Relaxed structures from a DFT study of these cases:
- a Ga vacancy near the interface of amorphous Al2O3 on amorphous InGaZnO4
- a Ga vacancy with added H near the interface of amorphous Al2O3 on amorphous InGaZnO4

They can include metastable forms and reference structures, such as a clean host or a free molecule. Learned potentials proposed many of the starting structures, and made any amorphous part.

A periodic cell (Al52Ga19In20O158Zn20, charge +1, net moment 2 μB), relaxed in r2SCAN:
269
Lattice="11 0 0 0 11 0 0 0 25.6374" pbc="T T T"
O 7.583 9.477 0.216
O 0.282 9.907 0.243
Ga 8.3 3.741 0.315
In 2.576 3.927 0.497
Zn 3.558 0.505 0.644
Zn 6.946 0.247 0.66
O 5.705 7.186 0.673
Ga 5.697 5.294 1.087
O 8.972 5.305 1.118
In 3.568 7.487 1.085
O 1.384 7.703 1.129
In 9.413 9.07 1.059
O 5.856 3.202 1.187
In 10.949 6.122 1.155
O 3.841 5.362 1.328
O 3.101 2.167 1.621
O 9.073 2.631 1.605
Zn 10.975 2.87 1.632
O 3.358 9.78 1.572
O 0.419 0.953 1.749
Zn 1.479 9.626 1.838
O 0.932 4.439 2.177
O 5.838 0.255 2.339
O 9.658 7.514 2.536
O 8.813 10.573 2.478
Ga 5.799 2.081 2.581
O 6.383 5.521 2.883
Zn 8.445 5.794 2.977
Ga 10.389 0.268 3.1
O 4.281 7.661 3.11
Ga 2.834 1.96 3.405
Zn 8.831 2.831 3.497
O 0.426 9.696 3.506
In 4.296 9.837 3.465
O 1.086 6.678 3.707
O 7.146 2.044 3.86
O 4.58 2.624 3.908
Zn 4.974 4.639 3.955
Ga 1.348 4.837 3.964
Ga 10.769 7.942 3.958
O 2.913 0.298 4.122
In 7.389 10.877 4.143
O 9.35 4.489 4.267
Zn 2.886 7.083 4.328
In 6.003 7.277 4.337
O 1.658 2.96 4.361
O 6.045 9.34 4.439
O 10.11 1.427 4.507
O 3.209 5.137 4.596
O 7.912 6.822 5
Zn 1.627 10.153 5.048
O 2.975 8.797 5.184
Ga 5.683 2.349 5.515
O 8.803 10.023 5.464
Zn 0.079 2.901 5.606
O 6.132 4.168 5.55
O 10.663 8.032 5.758
O 0.825 4.827 5.892
O 6.519 0.808 5.965
In 8.288 4.929 5.972
O 5.024 6.798 6.184
In 2.751 3.889 6.325
In 9.787 0.482 6.517
In 8.688 8.19 6.554
O 4.137 2.25 6.677
Zn 0.285 6.457 6.751
O 0.846 10.66 6.756
O 9.678 2.59 7.03
In 3.799 8.243 7.026
O 1.47 2.399 7.15
Zn 2.72 0.777 7.236
Zn 5.64 5.282 7.28
O 9.384 6.23 7.4
O 4.096 10.281 7.529
O 1.715 7.58 7.676
O 6.99 8.723 7.678
In 6.238 10.73 7.694
O 7.394 4.38 7.798
Ga 0.812 9.206 7.922
O 3.923 4.452 8.025
O 8.348 0.372 8.104
In 7.987 2.488 8.494
O 10.047 8.993 8.494
Ga 4.337 2.548 8.642
In 0.153 2.95 8.706
O 6.008 1.757 8.766
Zn 8.509 5.467 9.038
O 3.291 1.038 9.222
O 4.119 8.159 9.153
O 5.819 5.944 9.314
O 10.91 1.011 9.408
In 6.253 7.96 9.446
O 1.844 9.613 9.468
Ga 3.844 10.019 9.647
O 9.364 3.756 9.657
Zn 2.19 7.52 9.737
Ga 4.197 5.224 9.766
O 5.804 10.156 9.886
In 9.294 10.886 9.911
O 1.5 3.847 9.97
Ga 9.939 7.941 10.047
Zn 1.58 0.444 10.112
O 8.279 7.078 10.205
O 0.331 6.836 10.329
O 4.336 3.435 10.377
Zn 6.111 1.028 10.639
O 8.035 1.448 10.583
O 2.996 6.112 10.791
Ga 2.727 3.059 11.219
O 9.828 9.398 11.195
In 0.807 5.176 11.495
O 2.027 1.454 11.647
In 9.02 2.88 11.668
O 3.512 9.827 11.662
O 5.601 7.698 11.938
O 5.845 6.539 12.242
Zn 8.352 6.576 12.181
O 5.245 1.327 12.306
O 10.816 3.461 12.361
O 8.273 4.752 12.376
O 2.46 4.187 12.648
O 10.136 0.577 12.821
Zn 4.863 10.492 12.813
Zn 3.345 5.788 12.888
Ga 0.889 1.225 13.023
O 8.401 8.188 13.137
Ga 2.408 9.151 13.113
Ga 10.018 9.559 13.083
O 3.394 7.574 13.325
O 0.562 8.445 13.372
O 0.216 5.707 13.547
O 7.842 2.318 13.558
Ga 5.95 2.3 13.651
O 1.707 10.777 13.806
O 6.024 4.122 13.963
Al 7.892 4.201 14.016
Al 0.043 4.005 14.132
O 6.282 10.193 14.123
O 0.772 2.372 14.397
Ga 7.184 8.597 14.418
Al 0.487 7.103 14.583
In 9.332 1.183 14.839
O 9.467 10.035 14.81
O 9.408 3.724 14.915
O 7.599 5.728 14.967
O 3.302 9.339 15.019
O 4.025 5.749 15.096
Al 5.765 5.458 15.23
O 5.734 7.544 15.206
Al 3.697 7.585 15.17
O 5.335 1.598 15.297
O 1.949 6.864 15.523
Al 2.067 10.479 15.54
Al 6.145 0.051 15.697
O 10.146 7.341 15.748
O 3.066 3.447 15.789
O 0.72 4.326 15.904
Al 2.456 5.132 15.953
Al 1.432 2.562 16.07
O 7.766 0.517 16.198
Al 8.558 6.578 16.221
O 7.988 8.387 16.189
O 2.286 1.035 16.272
Al 9.904 9.074 16.256
O 0.625 9.69 16.283
Al 4.587 2.858 16.392
O 10.518 1.921 16.584
O 5.727 4.241 16.631
Al 9.729 3.575 16.744
O 5.54 9.797 16.775
Al 6.312 8.107 16.963
O 8.99 5.173 17.217
O 7.999 2.93 17.315
O 4.054 7.71 17.291
O 6.903 6.422 17.409
Al 7.215 4.515 17.597
O 2.502 5.298 17.744
O 2.801 10.246 17.702
Al 7.862 1.256 17.802
O 4.343 2.023 17.904
Al 4.231 9.375 17.863
O 1.575 2.638 18.018
Al 1.091 9.655 17.989
Al 2.682 1.124 18.108
Al 2.784 6.923 18.309
O 10.134 9.151 18.297
O 10.358 3.562 18.508
O 1.407 8.017 18.51
O 6.467 0.564 18.636
Al 10.893 1.822 18.595
Al 1.196 4.356 18.622
O 9.301 0.866 18.744
O 6.699 8.52 18.705
O 0.861 0.226 18.787
O 0.156 5.791 18.864
Al 9.479 5.093 19.191
Al 7.256 6.848 19.199
Al 10.752 7.476 19.213
O 7.483 4.815 19.348
O 9.001 6.92 19.31
Al 5.137 1.576 19.467
O 4.554 9.393 19.647
Al 9.485 10.322 19.569
Al 6.382 10.004 19.785
O 3.365 0.958 19.852
O 3.474 6.761 19.924
O 1.912 4.267 20.315
O 0.471 1.937 20.404
O 6.016 2.849 20.448
O 5.97 6.439 20.373
O 8.015 10.163 20.461
Al 0.976 0.218 20.677
Al 4.852 7.804 20.747
Al 6.184 4.668 20.797
O 2.105 9.805 20.833
O 5.583 0.404 20.872
O 9.784 4.766 20.919
O 0.151 7.537 20.944
Al 3.777 10.551 20.926
O 10.467 10.336 21
Al 2.966 5.504 21.055
Al 1.304 3.025 21.449
O 6.202 8.829 21.457
O 4.39 4.601 21.638
Al 6.615 1.701 21.818
Al 0.058 5.839 21.782
Al 1.692 8.209 21.76
O 3.614 8.225 22.015
O 1.818 6.296 22.137
Al 7.611 9.645 22.111
O 8.29 2.364 22.24
O 7.216 4.877 22.311
Al 8.91 4.224 22.383
O 0.987 0.487 22.493
O 2.691 2.476 22.486
O 0.413 3.973 22.615
O 3.874 10.958 22.741
Al 10.615 10.245 22.827
Al 4.146 3.389 22.915
O 7.002 0.122 22.99
O 9.073 9.09 22.96
O 5.622 2.428 23.122
O 9.799 5.979 23.064
Al 2.457 0.865 23.284
O 0.778 8.875 23.259
O 5.038 6.437 23.63
Al 4.147 7.901 23.645
Al 6.593 5.758 23.726
Al 5.36 10.829 23.722
Al 9.277 7.483 23.759
Al 8.72 1.734 23.861
O 10.008 0.531 24.165
O 9.323 3.56 24.209
O 7.588 7.171 24.204
O 5.36 9.127 24.248
Al 0.115 3.921 24.321
O 4.06 3.474 24.685
O 2.825 8.036 24.768
O 2.144 0.521 24.942
Al 5.718 2.647 25.021
Al 1.045 8.395 25.005
O 6.695 4.604 25.113
O 5.207 0.808 25.212
O 7.512 1.956 25.168
O 1.004 5.136 25.209
O 10.27 7.665 25.222
Al 6.553 8.222 25.208
O 0.587 2.563 25.343
Al 0.444 0.73 25.498

A periodic cell (Al52Ga19In20O158Zn20, charge +1, net moment 2 μB), relaxed in r2SCAN:
269
Lattice="11 0 0 0 11 0 0 0 25.6374" pbc="T T T"
O 7.579 9.488 0.217
O 0.281 9.918 0.25
Ga 8.291 3.75 0.298
In 2.581 3.951 0.491
O 5.69 7.192 0.62
Zn 6.934 0.258 0.655
Zn 3.55 0.523 0.668
Ga 5.702 5.312 1.056
O 8.969 5.323 1.071
In 10.947 6.138 1.145
In 3.577 7.515 1.091
O 1.389 7.713 1.125
In 9.413 9.081 1.05
O 5.861 3.238 1.154
O 3.848 5.384 1.32
O 3.11 2.194 1.63
O 9.091 2.651 1.581
Zn 10.991 2.901 1.626
O 3.352 9.811 1.61
O 0.437 0.982 1.739
Zn 1.475 9.622 1.847
O 0.941 4.477 2.17
O 5.842 0.289 2.338
Ga 5.79 2.12 2.546
O 9.649 7.525 2.525
O 8.832 10.582 2.479
O 6.411 5.57 2.841
Zn 8.448 5.8 2.932
Ga 10.41 0.296 3.079
O 4.316 7.699 3.098
Ga 2.85 2.004 3.421
Zn 8.864 2.87 3.479
O 0.424 9.72 3.511
In 4.29 9.882 3.508
O 1.083 6.735 3.721
O 7.157 2.12 3.796
O 4.598 2.7 3.877
Zn 4.996 4.716 3.925
Ga 1.348 4.889 3.957
Ga 10.73 7.968 3.966
In 7.412 10.926 4.101
O 2.923 0.365 4.201
O 9.391 4.54 4.223
Zn 2.895 7.145 4.306
In 6.048 7.338 4.315
O 1.667 3.015 4.357
O 10.117 1.443 4.486
O 6.056 9.405 4.471
O 3.229 5.204 4.569
O 7.929 6.877 5.042
Zn 1.621 10.139 5.059
O 3.034 8.851 5.171
Ga 5.766 2.445 5.439
O 6.193 4.257 5.51
Zn 0.116 2.95 5.619
O 8.688 10.047 5.575
O 10.633 8.128 5.76
O 6.625 0.921 5.894
O 0.852 4.886 5.88
In 8.358 4.967 5.955
O 5.101 6.869 6.174
In 2.798 3.99 6.306
In 9.854 0.488 6.475
O 4.199 2.311 6.595
In 8.671 8.194 6.637
Zn 0.344 6.548 6.703
O 0.923 10.701 6.804
O 9.776 2.587 7.035
In 3.805 8.211 7.037
Zn 2.754 0.875 7.075
O 1.539 2.486 7.144
Zn 5.774 5.388 7.251
O 9.452 6.269 7.379
O 4.268 10.332 7.415
In 6.452 10.741 7.524
O 1.778 7.636 7.554
O 7.471 4.383 7.795
O 4.042 4.51 7.965
O 7.097 8.808 8.006
Ga 0.936 9.209 7.973
O 8.487 0.383 8.117
In 8.105 2.498 8.501
Ga 4.49 2.575 8.499
O 6.106 1.667 8.675
In 0.292 3.025 8.741
O 10.237 9.033 8.708
Zn 8.61 5.495 9.014
O 3.315 1.164 9.137
O 4.147 8.267 9.178
O 5.931 6.059 9.26
Ga 3.927 10.247 9.281
O 2.023 9.774 9.436
O 9.503 3.789 9.618
O 10.888 1.212 9.733
Ga 4.364 5.223 9.684
In 6.21 8.057 9.775
In 9.356 10.847 9.946
O 1.776 3.84 9.988
Zn 1.588 0.509 10.118
Ga 10.227 7.919 10.23
O 4.586 3.417 10.258
O 8.614 6.997 10.27
O 5.496 10.28 10.356
Zn 2.625 7.95 10.458
O 8.084 1.472 10.588
O 0.804 7.078 10.638
Zn 6.162 1.208 10.65
O 3.396 6.096 10.999
Ga 2.999 2.861 11.104
O 9.916 9.418 11.367
In 9.344 2.814 11.587
In 1.282 5.24 11.583
O 2.18 1.347 11.727
O 3.221 9.255 11.935
O 5.856 7.855 12.012
Zn 8.155 6.341 12.05
O 5.068 1.399 12.241
O 0.079 3.647 12.282
O 6.127 6.434 12.318
Zn 4.765 10.423 12.328
O 8.328 4.505 12.35
O 3.007 4.097 12.515
Zn 4.493 5.324 12.553
O 10.08 1.158 12.845
Ga 0.915 1.367 13.056
Ga 9.798 9.098 13.177
O 8.341 7.909 13.253
Ga 2.084 9.302 13.302
O 0.522 8.304 13.502
Ga 5.747 2.312 13.652
O 0.659 5.634 13.675
O 7.589 2.295 13.818
O 5.792 4.221 13.801
Ga 6.619 8.363 13.759
O 6.064 10.118 13.92
Al 7.908 4.073 13.984
O 3.715 6.525 13.969
O 1.465 10.868 14.002
Al 0.114 4.013 14.082
O 1.115 2.591 14.355
Al 0.588 7.004 14.723
O 9.524 10.048 14.692
In 9.213 1.173 14.804
O 9.494 3.684 14.812
O 7.611 5.573 14.963
O 3.062 9.168 14.951
Al 5.831 5.464 15.239
O 3.995 5.695 15.201
O 5.73 7.485 15.221
O 5.209 1.537 15.29
Al 3.649 7.589 15.502
Al 6.081 10.962 15.521
O 10.166 7.262 15.698
Al 1.99 10.45 15.706
O 1.957 6.837 15.793
O 3.034 3.483 15.905
O 7.687 0.397 16.135
Al 1.41 2.532 16.118
O 0.616 4.299 16.095
Al 2.296 5.076 16.12
Al 9.829 9.022 16.144
Al 8.563 6.55 16.174
O 2.304 1.032 16.327
O 8.144 8.349 16.32
Al 4.543 2.801 16.425
O 0.52 9.647 16.374
O 10.553 1.886 16.488
O 5.719 4.185 16.555
Al 9.809 3.578 16.687
O 5.479 9.732 16.664
Al 6.487 8.18 16.89
O 8.007 2.854 17.213
O 8.976 5.133 17.18
O 6.86 6.395 17.338
O 3.971 7.68 17.327
Al 7.235 4.444 17.527
O 2.76 10.141 17.624
Al 7.82 1.179 17.73
O 2.489 5.244 17.874
Al 4.25 9.344 17.881
O 4.314 2.003 17.953
O 1.536 2.602 18.068
Al 1.004 9.583 18.083
Al 2.643 1.089 18.162
Al 2.728 6.889 18.389
O 10.303 3.506 18.51
O 10.167 9.103 18.489
O 6.439 0.506 18.622
Al 10.863 1.785 18.611
O 1.374 7.962 18.598
O 9.283 0.801 18.678
Al 1.132 4.311 18.684
O 6.658 8.51 18.671
O 0.886 0.214 18.801
O 0.1 5.753 18.896
Al 7.203 6.809 19.134
Al 9.425 5.044 19.199
O 7.442 4.744 19.286
O 8.935 6.858 19.324
Al 10.681 7.442 19.276
Al 5.125 1.519 19.486
Al 9.457 10.308 19.614
O 4.53 9.354 19.652
Al 6.363 9.97 19.801
O 3.348 0.879 19.87
O 3.463 6.739 19.977
O 5.95 6.395 20.331
O 0.433 1.92 20.421
O 1.868 4.246 20.362
O 6.005 2.8 20.451
O 7.985 10.16 20.485
Al 0.957 0.208 20.704
Al 6.167 4.625 20.765
Al 4.848 7.757 20.773
O 2.047 9.77 20.832
O 5.57 0.356 20.883
O 9.753 4.722 20.931
O 0.094 7.493 21.002
O 10.428 10.378 21.047
Al 3.741 10.466 20.963
Al 2.946 5.469 21.086
O 6.205 8.78 21.447
Al 1.275 2.99 21.481
O 4.38 4.562 21.621
Al 6.609 1.663 21.82
Al 0.043 5.792 21.806
Al 1.653 8.186 21.775
O 3.604 8.285 22.009
Al 7.594 9.619 22.129
O 8.273 2.342 22.245
O 1.814 6.294 22.159
O 7.189 4.86 22.283
Al 8.873 4.2 22.388
O 0.987 0.489 22.512
O 2.682 2.461 22.492
O 0.414 3.978 22.628
O 3.858 10.947 22.755
Al 4.142 3.365 22.906
Al 10.598 10.252 22.855
O 6.992 0.104 22.997
O 9.065 9.083 22.974
O 5.606 2.39 23.119
O 9.777 5.945 23.085
Al 2.455 0.861 23.303
O 0.768 8.881 23.27
O 5.025 6.463 23.535
Al 4.142 7.929 23.636
Al 6.574 5.772 23.685
Al 5.348 10.848 23.732
Al 9.276 7.469 23.757
Al 8.714 1.729 23.869
O 10.002 0.531 24.18
O 9.314 3.544 24.201
O 7.574 7.18 24.177
O 5.363 9.142 24.238
Al 0.099 3.936 24.329
O 4.059 3.486 24.671
O 2.831 8.058 24.77
O 2.144 0.526 24.959
Al 5.713 2.657 25.009
Al 1.047 8.407 25.01
O 6.688 4.618 25.069
O 5.193 0.821 25.223
O 7.5 1.958 25.165
O 1.002 5.15 25.202
O 10.27 7.672 25.217
Al 6.56 8.239 25.191
O 0.591 2.576 25.334
Al 0.446 0.744 25.506

A periodic cell (Al52Ga19In20O158Zn20, net moment 1 μB), relaxed in r2SCAN:
269
Lattice="11 0 0 0 11 0 0 0 25.6374" pbc="T T T"
O 7.588 9.471 0.216
O 0.287 9.902 0.244
Ga 8.3 3.734 0.316
In 2.574 3.921 0.495
Zn 3.563 0.502 0.65
Zn 6.942 0.24 0.659
O 5.714 7.179 0.674
Ga 5.697 5.287 1.088
O 8.971 5.303 1.109
In 3.573 7.482 1.083
O 1.386 7.696 1.127
In 9.418 9.065 1.065
O 5.86 3.197 1.188
In 10.95 6.118 1.159
O 3.842 5.359 1.313
O 3.099 2.166 1.62
O 9.071 2.628 1.609
Zn 10.973 2.864 1.637
O 3.364 9.77 1.565
O 0.413 0.947 1.748
Zn 1.486 9.617 1.842
O 0.931 4.434 2.176
O 5.835 0.252 2.329
O 9.663 7.504 2.537
O 8.819 10.558 2.491
Ga 5.814 2.074 2.584
O 6.386 5.51 2.882
Zn 8.446 5.782 2.973
Ga 10.396 0.257 3.108
O 4.286 7.648 3.102
Ga 2.845 1.956 3.407
Zn 8.848 2.809 3.512
O 0.43 9.684 3.504
In 4.3 9.824 3.463
O 1.091 6.671 3.711
O 7.158 2.027 3.863
O 4.591 2.611 3.908
Zn 4.987 4.626 3.975
Ga 1.341 4.825 3.968
Ga 10.768 7.932 3.967
O 2.909 0.284 4.099
O 9.354 4.488 4.247
In 7.405 10.867 4.167
Zn 2.9 7.066 4.335
In 6.017 7.267 4.331
O 1.65 2.943 4.353
O 6.058 9.328 4.416
O 10.107 1.408 4.514
O 3.208 5.117 4.581
O 7.919 6.816 5.015
Zn 1.636 10.142 5.05
O 2.99 8.792 5.168
Ga 5.694 2.33 5.528
O 8.802 10.006 5.499
Zn 0.104 2.86 5.636
O 6.143 4.15 5.554
O 10.664 8.033 5.763
O 0.829 4.813 5.885
O 6.53 0.786 5.976
In 8.319 4.918 5.97
O 5.011 6.779 6.149
In 2.756 3.885 6.326
In 9.79 0.458 6.557
In 8.691 8.173 6.6
O 4.135 2.235 6.653
Zn 0.318 6.458 6.743
O 0.853 10.652 6.75
O 9.702 2.556 7.042
In 3.828 8.247 7.018
Zn 2.725 0.765 7.241
O 1.481 2.39 7.158
Zn 5.666 5.277 7.274
O 9.429 6.212 7.382
O 4.11 10.286 7.506
O 1.737 7.581 7.656
O 6.986 8.7 7.727
In 6.259 10.719 7.73
O 7.446 4.359 7.785
Ga 0.823 9.2 7.923
O 3.927 4.433 8.008
O 8.366 0.347 8.153
In 8.017 2.478 8.526
O 10.071 8.991 8.524
Ga 4.348 2.544 8.617
O 6.022 1.765 8.732
In 0.194 2.93 8.751
Zn 8.592 5.423 9.023
O 4.123 8.174 9.135
O 3.295 1.043 9.213
O 5.824 5.917 9.224
O 10.933 0.98 9.425
O 1.857 9.621 9.447
In 6.232 7.933 9.515
Ga 3.847 10.032 9.639
O 9.412 3.716 9.671
Zn 2.242 7.54 9.739
Ga 4.23 5.206 9.755
O 5.777 10.198 9.902
O 1.569 3.861 9.961
In 9.298 10.915 9.996
O 8.369 7.031 10.141
Ga 9.987 7.936 10.072
Zn 1.605 0.421 10.157
O 4.391 3.416 10.352
O 0.417 6.888 10.367
Zn 6.086 1.089 10.633
O 8.014 1.473 10.595
O 3.061 6.128 10.785
Ga 2.787 3.052 11.214
O 9.819 9.389 11.262
In 0.925 5.221 11.517
O 3.445 9.854 11.644
O 2.033 1.476 11.654
In 9.095 2.818 11.747
O 6.17 7.362 11.675
Zn 8.107 6.505 12.056
O 5.215 1.318 12.308
O 10.867 3.599 12.34
O 8.217 4.683 12.357
O 5.887 8.331 12.526
O 2.599 4.199 12.623
O 10.04 0.974 12.739
Zn 4.939 10.42 12.705
Zn 3.458 5.813 12.879
Ga 0.854 1.294 13.006
Ga 2.414 9.165 13.115
Ga 9.949 9.216 13.124
O 8.477 7.988 13.244
O 3.402 7.581 13.372
O 0.602 8.366 13.398
O 7.758 2.329 13.637
O 0.4 5.703 13.619
Ga 5.88 2.311 13.662
O 1.564 10.769 13.768
O 5.952 4.144 13.959
Al 7.849 4.191 14.008
Al 0.07 4.032 14.122
O 6.299 10.218 14.137
Ga 7.025 8.506 14.27
O 0.881 2.458 14.375
Al 0.545 7.086 14.66
O 9.536 10.073 14.696
In 9.285 1.204 14.791
O 9.424 3.756 14.869
O 7.559 5.705 14.982
O 3.223 9.358 15.023
O 3.991 5.751 15.127
Al 5.727 5.455 15.249
Al 3.672 7.598 15.221
O 5.338 1.605 15.335
O 5.696 7.532 15.269
Al 1.973 10.502 15.488
Al 6.167 0.052 15.698
O 1.956 6.889 15.661
O 10.15 7.357 15.744
O 3.056 3.449 15.834
O 0.684 4.323 15.991
Al 2.453 5.131 15.997
Al 1.425 2.558 16.08
O 7.993 8.412 16.124
O 7.803 0.478 16.212
Al 8.552 6.594 16.184
Al 9.847 9.101 16.195
O 2.264 1.019 16.274
O 0.571 9.714 16.293
Al 4.585 2.862 16.416
O 10.522 1.926 16.545
Al 9.785 3.614 16.701
O 5.716 4.252 16.659
O 5.531 9.81 16.782
Al 6.363 8.151 16.95
O 9.004 5.195 17.199
O 8.015 2.944 17.271
O 4.015 7.727 17.299
O 6.927 6.45 17.409
Al 7.238 4.528 17.571
Al 7.875 1.278 17.788
O 2.512 5.285 17.787
O 2.781 10.252 17.759
O 4.326 2.019 17.92
Al 4.215 9.382 17.858
O 1.566 2.621 18.036
Al 1.062 9.659 17.991
Al 2.673 1.111 18.114
Al 2.753 6.934 18.306
O 10.114 9.155 18.324
O 10.355 3.566 18.501
O 1.381 8.026 18.523
O 6.477 0.59 18.634
Al 10.887 1.829 18.598
Al 1.185 4.352 18.623
O 6.728 8.545 18.7
O 0.83 0.223 18.805
O 9.297 0.889 18.754
O 0.154 5.796 18.882
Al 9.477 5.093 19.187
Al 7.26 6.861 19.187
Al 10.734 7.487 19.221
O 7.486 4.809 19.332
O 8.997 6.913 19.34
Al 5.133 1.581 19.47
O 4.566 9.398 19.646
Al 9.487 10.34 19.573
Al 6.389 10.022 19.773
O 3.355 0.964 19.872
O 3.462 6.778 19.925
O 1.905 4.266 20.322
O 0.463 1.94 20.417
O 5.968 6.443 20.355
O 6.013 2.854 20.452
O 8.014 10.186 20.468
Al 0.973 0.221 20.683
Al 4.851 7.81 20.737
Al 6.19 4.673 20.779
O 2.102 9.805 20.845
O 5.585 0.407 20.872
O 9.784 4.756 20.918
Al 3.774 10.549 20.924
Al 2.964 5.508 21.044
O 0.144 7.541 20.955
O 10.46 10.345 21.015
Al 1.304 3.025 21.453
O 6.208 8.823 21.46
O 4.389 4.608 21.633
Al 6.614 1.703 21.815
Al 0.056 5.838 21.773
Al 1.691 8.207 21.758
O 3.619 8.227 22.016
O 1.818 6.296 22.135
Al 7.613 9.646 22.108
O 8.289 2.363 22.241
O 7.216 4.879 22.302
Al 8.911 4.221 22.38
O 0.99 0.487 22.503
O 2.694 2.478 22.491
O 0.413 3.972 22.62
O 3.877 10.957 22.743
Al 10.616 10.245 22.832
Al 4.149 3.395 22.91
O 7.003 0.122 22.993
O 9.071 9.088 22.965
O 5.625 2.432 23.122
O 9.799 5.975 23.062
Al 2.462 0.866 23.287
O 0.778 8.873 23.264
O 5.04 6.434 23.635
Al 4.151 7.898 23.643
Al 6.595 5.754 23.722
Al 5.362 10.825 23.721
Al 9.279 7.48 23.758
Al 8.718 1.73 23.861
O 10.007 0.528 24.171
O 9.322 3.556 24.21
O 7.591 7.164 24.204
Al 0.113 3.92 24.323
O 5.363 9.123 24.252
O 4.061 3.473 24.683
O 2.828 8.031 24.766
O 2.148 0.522 24.946
Al 5.718 2.646 25.02
Al 1.047 8.39 25.006
O 6.694 4.596 25.108
O 5.207 0.807 25.209
O 7.512 1.951 25.169
O 1.003 5.133 25.211
O 10.27 7.662 25.223
Al 6.558 8.216 25.208
O 0.586 2.561 25.345
Al 0.446 0.727 25.501
